Relaxed crystal structures

La2ZnAs4 (I-4m2), relaxed in r2SCAN+rVV10:
{"group": "I-4m2", "cell": {"a": 4.009, "c": 20.554}, "sites": [["La", "4e", 0, 0, 0.1204], ["Zn", "2c", 0, 0.5, 0.25], ["As", "4e", 0, 0, 0.322], ["As", "4f", 0, 0.5, 0.0004]]}
